Relaxed structures from a DFT study of a free-standing (101) film of 6 cation layers cut from anatase (I41/amd) TiO2; bare

They can include metastable forms, forms that only their symmetry keeps from distorting, and reference structures, such as a clean host or a free molecule. Many lattices were held, and may come from another functional. Learned potentials proposed many of the starting structures, and made any amorphous part.

A film (24 O and 12 Ti atoms), relaxed in r2SCAN+rVV10:
36
Lattice="3.7747 0 0 1.8873 5.1251 0 0 0 33.8" pbc="T T F"
O 3.772 3.189 6.993
O 3.772 0.174 7.645
Ti 3.773 4.787 7.859
O 1.885 1.627 8.396
Ti 3.772 2.01 8.408
O 3.773 3.85 9.364
O 3.772 1.603 10.449
Ti 3.773 3.351 11.296
O 1.885 3.757 11.375
O 1.885 0.126 11.924
Ti 3.772 0.498 12.01
O 3.773 2.307 12.835
O 3.773 0.116 13.967
Ti 3.773 1.914 14.764
O 1.886 2.302 14.868
O 3.773 3.786 15.43
Ti 1.885 4.164 15.537
O 3.774 0.853 16.329
O 1.887 3.793 17.471
Ti 3.775 0.482 18.263
O 1.888 0.861 18.37
O 3.776 2.344 18.932
Ti 1.889 2.732 19.036
O 1.889 4.53 19.833
O 1.89 2.339 20.965
Ti 1.89 4.148 21.79
O 3.778 4.52 21.876
O 3.778 0.888 22.426
Ti 1.891 1.295 22.504
O 1.891 3.044 23.35
O 1.89 0.796 24.436
Ti 1.89 2.635 25.392
O 3.778 3.019 25.404
Ti 3.777 4.983 25.941
O 1.89 4.471 26.155
O 1.89 1.456 26.807
